Relaxed structures from a DFT study of the Σ67 (337)[1-10] symmetric tilt grain boundary in fcc Rh

They can include metastable forms and reference structures, such as a clean host or a free molecule. Learned potentials proposed many of the starting structures, and made any amorphous part.

One form of the boundary (Rh54), relaxed in r2SCAN:
{"group": "Cmc2_1", "cell": {"a": 2.687, "b": 21.998, "c": 25.463}, "sites": [["Rh", "4a", 0, 0.0245, 0.7174], ["Rh", "4a", 0, 0.0315, 0.5335], ["Rh", "4a", 0, 0.0474, 0.3533], ["Rh", "4a", 0, 0.0575, 0.9015], ["Rh", "4a", 0, 0.0726, 0.0833], ["Rh", "4a", 0, 0.1215, 0.6614], ["Rh", "4a", 0, 0.1359, 0.481], ["Rh", "4a", 0, 0.1431, 0.7674], ["Rh", "4a", 0, 0.1534, 0.3056], ["Rh", "4a", 0, 0.1616, 0.954], ["Rh", "4a", 0, 0.1775, 0.1371], ["Rh", "4a", 0, 0.2258, 0.6037], ["Rh", "4a", 0, 0.243, 0.4179], ["Rh", "4a", 0, 0.2458, 0.8217], ["Rh", "4a", 0, 0.2659, 0.0111], ["Rh", "4a", 0, 0.2853, 0.1983], ["Rh", "4a", 0, 0.3116, 0.7255], ["Rh", "4a", 0, 0.3305, 0.5456], ["Rh", "4a", 0, 0.3477, 0.361], ["Rh", "4a", 0, 0.356, 0.8925], ["Rh", "4a", 0, 0.3715, 0.0707], ["Rh", "4a", 0, 0.4178, 0.6717], ["Rh", "4a", 0, 0.4348, 0.4927], ["Rh", "4a", 0, 0.4382, 0.7665], ["Rh", "4a", 0, 0.4521, 0.3082], ["Rh", "4a", 0, 0.4612, 0.9431], ["Rh", "4a", 0, 0.4757, 0.1251]]}

One form of the boundary (Rh58), relaxed in r2SCAN:
{"group": "Cmc2_1", "cell": {"a": 2.687, "b": 21.998, "c": 27.356}, "sites": [["Rh", "4a", 0, 0.0048, 0.8441], ["Rh", "4a", 0, 0.0254, 0.0161], ["Rh", "4a", 0, 0.0406, 0.1873], ["Rh", "4a", 0, 0.0634, 0.6356], ["Rh", "4a", 0, 0.0796, 0.466], ["Rh", "4a", 0, 0.1119, 0.896], ["Rh", "4a", 0, 0.1293, 0.0657], ["Rh", "4a", 0, 0.1453, 0.236], ["Rh", "4a", 0, 0.1543, 0.7456], ["Rh", "4a", 0, 0.1695, 0.5795], ["Rh", "4a", 0, 0.1856, 0.4061], ["Rh", "4a", 0, 0.2189, 0.945], ["Rh", "4a", 0, 0.2333, 0.1142], ["Rh", "4a", 0, 0.2525, 0.2809], ["Rh", "4a", 0, 0.2585, 0.6983], ["Rh", "4a", 0, 0.2736, 0.5297], ["Rh", "4a", 0, 0.2945, 0.363], ["Rh", "4a", 0, 0.3225, 0.9944], ["Rh", "4a", 0, 0.3374, 0.8187], ["Rh", "4a", 0, 0.3385, 0.163], ["Rh", "4a", 0, 0.3632, 0.6503], ["Rh", "4a", 0, 0.3779, 0.4814], ["Rh", "4a", 0, 0.4001, 0.3135], ["Rh", "4a", 0, 0.4148, 0.8838], ["Rh", "4a", 0, 0.4282, 0.05], ["Rh", "4a", 0, 0.4462, 0.2224], ["Rh", "4a", 0, 0.4503, 0.7734], ["Rh", "4a", 0, 0.4674, 0.6013], ["Rh", "4a", 0, 0.4826, 0.4314]]}

One form of the boundary (Rh52), relaxed in r2SCAN:
{"group": "Cmc2_1", "cell": {"a": 2.687, "b": 21.998, "c": 24.595}, "sites": [["Rh", "4a", 0, 0.0044, 0.835], ["Rh", "4a", 0, 0.0205, 0.026], ["Rh", "4a", 0, 0.0335, 0.2104], ["Rh", "4a", 0, 0.0692, 0.6587], ["Rh", "4a", 0, 0.0837, 0.4708], ["Rh", "4a", 0, 0.1075, 0.893], ["Rh", "4a", 0, 0.1092, 0.2836], ["Rh", "4a", 0, 0.1254, 0.0856], ["Rh", "4a", 0, 0.1513, 0.7903], ["Rh", "4a", 0, 0.1739, 0.6039], ["Rh", "4a", 0, 0.1883, 0.4172], ["Rh", "4a", 0, 0.2144, 0.9562], ["Rh", "4a", 0, 0.2289, 0.1432], ["Rh", "4a", 0, 0.2574, 0.7344], ["Rh", "4a", 0, 0.2781, 0.549], ["Rh", "4a", 0, 0.2925, 0.3644], ["Rh", "4a", 0, 0.3009, 0.8252], ["Rh", "4a", 0, 0.3196, 0.0106], ["Rh", "4a", 0, 0.3366, 0.1986], ["Rh", "4a", 0, 0.3662, 0.6856], ["Rh", "4a", 0, 0.383, 0.4898], ["Rh", "4a", 0, 0.4081, 0.8755], ["Rh", "4a", 0, 0.4231, 0.0649], ["Rh", "4a", 0, 0.4438, 0.2554], ["Rh", "4a", 0, 0.4719, 0.6194], ["Rh", "4a", 0, 0.4875, 0.4304]]}

One form of the boundary (Rh56), relaxed in r2SCAN:
{"group": "Cmc2_1", "cell": {"a": 2.687, "b": 21.998, "c": 26.474}, "sites": [["Rh", "4a", 0, 0.0103, 0.5727], ["Rh", "4a", 0, 0.0244, 0.4029], ["Rh", "4a", 0, 0.0323, 0.2335], ["Rh", "4a", 0, 0.0803, 0.9571], ["Rh", "4a", 0, 0.095, 0.6944], ["Rh", "4a", 0, 0.0972, 0.1362], ["Rh", "4a", 0, 0.116, 0.5217], ["Rh", "4a", 0, 0.1295, 0.3477], ["Rh", "4a", 0, 0.1665, 0.8249], ["Rh", "4a", 0, 0.1841, 0.0079], ["Rh", "4a", 0, 0.2002, 0.1881], ["Rh", "4a", 0, 0.2037, 0.6483], ["Rh", "4a", 0, 0.2201, 0.4705], ["Rh", "4a", 0, 0.2294, 0.2949], ["Rh", "4a", 0, 0.2725, 0.8822], ["Rh", "4a", 0, 0.2878, 0.0594], ["Rh", "4a", 0, 0.308, 0.598], ["Rh", "4a", 0, 0.3145, 0.2337], ["Rh", "4a", 0, 0.3237, 0.418], ["Rh", "4a", 0, 0.3656, 0.7568], ["Rh", "4a", 0, 0.377, 0.9347], ["Rh", "4a", 0, 0.3925, 0.1084], ["Rh", "4a", 0, 0.4116, 0.5452], ["Rh", "4a", 0, 0.4284, 0.3704], ["Rh", "4a", 0, 0.4288, 0.2753], ["Rh", "4a", 0, 0.4663, 0.818], ["Rh", "4a", 0, 0.4818, 0.9882], ["Rh", "4a", 0, 0.4973, 0.1559]]}

The cleaved cell (Rh54), relaxed in r2SCAN:
54
Lattice="2.6874 0 0 -1.3437 10.9988 0 0 0 38.4629" pbc="T T F"
Rh 0.001 1.076 7.161
Rh 0.001 7.619 7.615
Rh 1.345 3.153 8.033
Rh 1.345 9.72 8.358
Rh 0.001 5.28 8.837
Rh 1.345 0.833 9.365
Rh 1.345 7.412 9.815
Rh 0.001 3.002 10.32
Rh 0.001 9.562 10.721
Rh 1.345 5.117 11.209
Rh 0.001 0.682 11.661
Rh 0.001 7.245 12.096
Rh 1.345 2.817 12.605
Rh 1.345 9.396 13.015
Rh 0.001 4.958 13.54
Rh 1.345 0.536 13.999
Rh 1.345 7.09 14.42
Rh 0.001 2.663 14.932
Rh 0.001 9.24 15.315
Rh 1.345 4.783 15.905
Rh 0.001 0.38 16.34
Rh 0.001 6.927 16.722
Rh 1.345 2.487 17.239
Rh 1.345 9.054 17.567
Rh 0.001 4.572 18.359
Rh 1.345 0.171 18.688
Rh 1.345 6.822 18.97
Rh 1.345 2.635 19.805
Rh 1.345 9.235 20.072
Rh 1.345 5.022 20.847
Rh 0.001 0.69 20.994
Rh 0.001 7.292 21.227
Rh 0.001 3.095 22.096
Rh 0.001 9.74 22.293
Rh 0.001 5.5 23.186
Rh 1.345 1.149 23.337
Rh 1.345 7.783 23.52
Rh 1.345 3.56 24.398
Rh 1.345 10.202 24.568
Rh 1.345 5.975 25.489
Rh 0.001 1.613 25.636
Rh 0.001 8.263 25.804
Rh 0.001 4.028 26.716
Rh 0.001 10.658 26.88
Rh 0.001 6.445 27.765
Rh 1.345 2.078 27.914
Rh 1.345 8.692 28.094
Rh 1.345 4.494 28.994
Rh 0.001 0.12 29.13
Rh 1.345 6.95 30.105
Rh 0.001 2.563 30.253
Rh 0.001 9.162 30.392
Rh 0.001 4.997 31.169
Rh 1.345 0.586 31.301

The cleaved cell (Rh54, net moment 3.2 μB), relaxed in r2SCAN:
54
Lattice="2.6874 0 0 -1.3437 10.9988 0 0 0 38.4629" pbc="T T F"
Rh 0.001 9.968 6.773
Rh 0.001 1.06 7.637
Rh 0.001 7.64 8.1
Rh 1.345 3.165 8.554
Rh 1.345 9.735 8.977
Rh 0.001 5.324 9.358
Rh 1.345 0.882 9.92
Rh 1.345 7.435 10.341
Rh 0.001 3.029 10.835
Rh 0.001 9.586 11.271
Rh 1.345 5.153 11.726
Rh 0.001 0.707 12.215
Rh 0.001 7.282 12.646
Rh 1.345 2.85 13.135
Rh 1.345 9.423 13.587
Rh 0.001 4.985 14.062
Rh 1.345 0.56 14.539
Rh 1.345 7.116 14.959
Rh 0.001 2.693 15.466
Rh 0.001 9.266 15.874
Rh 1.345 4.81 16.437
Rh 0.001 0.41 16.884
Rh 0.001 6.948 17.264
Rh 1.345 2.515 17.772
Rh 1.345 9.081 18.113
Rh 0.001 4.602 18.896
Rh 1.345 0.196 19.237
Rh 1.345 6.853 19.515
Rh 1.345 2.662 20.336
Rh 1.345 9.265 20.62
Rh 1.345 5.052 21.386
Rh 0.001 0.717 21.539
Rh 0.001 7.325 21.77
Rh 0.001 3.125 22.624
Rh 0.001 9.774 22.852
Rh 0.001 5.532 23.721
Rh 1.345 1.184 23.87
Rh 1.345 7.817 24.061
Rh 1.345 3.592 24.926
Rh 1.345 10.237 25.14
Rh 1.345 6.009 26.027
Rh 0.001 1.648 26.169
Rh 0.001 8.29 26.355
Rh 0.001 4.057 27.23
Rh 0.001 10.701 27.431
Rh 0.001 6.469 28.306
Rh 1.345 2.097 28.452
Rh 1.345 8.745 28.626
Rh 1.345 4.532 29.5
Rh 0.001 0.201 29.759
Rh 1.345 6.973 30.64
Rh 0.001 2.607 30.674
Rh 0.001 9.216 30.839
Rh 0.001 5.023 31.69

The cleaved cell (Rh54), relaxed in r2SCAN under constraints:
54
Lattice="2.6874 0 0 -1.3437 10.9988 0 0 0 38.4629" pbc="T T F"
Rh 0 1.25 6.999
Rh 0 7.81 7.412
Rh 1.344 3.325 7.874
Rh 1.344 9.903 8.184
Rh 0 5.454 8.629
Rh 1.344 1.012 9.21
Rh 1.344 7.592 9.606
Rh 0 3.17 10.163
Rh 0 9.739 10.543
Rh 1.344 5.293 10.995
Rh 0 0.855 11.513
Rh 0 7.426 11.88
Rh 1.344 2.981 12.462
Rh 1.344 9.565 12.833
Rh 0 5.149 13.301
Rh 1.344 0.694 13.871
Rh 1.344 7.27 14.18
Rh 0 2.828 14.819
Rh 0 9.403 15.139
Rh 1.344 4.966 15.658
Rh 0 0.534 16.203
Rh 0 7.093 16.508
Rh 1.344 2.674 17.128
Rh 1.344 9.19 17.389
Rh 0 4.722 18.067
Rh 1.344 0.539 18.555
Rh 1.344 6.854 18.759
Rh 1.344 3.149 19.827
Rh 1.344 9.639 19.804
Rh 0 7.625 20.8
Rh 0 1.053 20.866
Rh 1.344 5.408 21.211
Rh 0 9.957 22.014
Rh 0 3.351 22.21
Rh 1.344 7.831 23.012
Rh 1.344 1.264 23.24
Rh 0 5.654 23.659
Rh 1.344 10.144 24.301
Rh 1.344 3.554 24.577
Rh 0 8.01 25.266
Rh 0 1.434 25.591
Rh 1.344 5.838 26.016
Rh 0 10.293 26.608
Rh 0 3.715 26.944
Rh 1.344 8.165 27.549
Rh 1.344 1.606 27.894
Rh 0 6.03 28.317
Rh 1.344 10.468 28.882
Rh 1.344 3.876 29.252
Rh 0 8.329 29.908
Rh 0 1.774 30.254
Rh 1.344 6.193 30.605
Rh 0 10.691 31.071
Rh 0 4.114 31.463

The cleaved cell (Rh54, net moment 1.7 μB), relaxed in r2SCAN under constraints:
54
Lattice="2.6874 0 0 -1.3437 10.9988 0 0 0 38.4629" pbc="T T F"
Rh 0 3.532 6.989
Rh 0 10.105 7.421
Rh 1.344 5.62 7.827
Rh 0 1.193 8.218
Rh 0 7.753 8.605
Rh 1.344 3.301 9.196
Rh 1.344 9.89 9.617
Rh 0 5.469 10.104
Rh 1.344 1.033 10.581
Rh 1.344 7.593 10.964
Rh 0 3.148 11.504
Rh 0 9.724 11.902
Rh 1.344 5.285 12.381
Rh 0 0.864 12.893
Rh 0 7.438 13.266
Rh 1.344 2.992 13.862
Rh 1.344 9.565 14.219
Rh 0 5.149 14.686
Rh 1.344 0.694 15.257
Rh 1.344 7.27 15.565
Rh 0 2.828 16.205
Rh 0 9.403 16.524
Rh 1.344 4.966 17.044
Rh 0 0.534 17.589
Rh 0 7.093 17.893
Rh 1.344 2.674 18.513
Rh 1.344 9.19 18.774
Rh 0 4.722 19.453
Rh 1.344 0.539 19.94
Rh 1.344 6.854 20.145
Rh 1.344 3.149 21.213
Rh 1.344 9.639 21.189
Rh 0 7.625 22.185
Rh 0 1.053 22.252
Rh 1.344 5.408 22.596
Rh 0 9.957 23.4
Rh 0 3.351 23.596
Rh 1.344 7.831 24.397
Rh 1.344 1.264 24.626
Rh 0 5.654 25.045
Rh 1.344 10.144 25.687
Rh 1.344 3.554 25.963
Rh 0 8.01 26.651
Rh 0 1.431 26.972
Rh 1.344 5.855 27.393
Rh 0 10.316 27.974
Rh 0 3.748 28.278
Rh 1.344 8.162 28.905
Rh 1.344 1.589 29.27
Rh 0 6.025 29.778
Rh 1.344 10.478 30.326
Rh 1.344 3.906 30.571
Rh 0 8.375 31.091
Rh 0 1.843 31.474
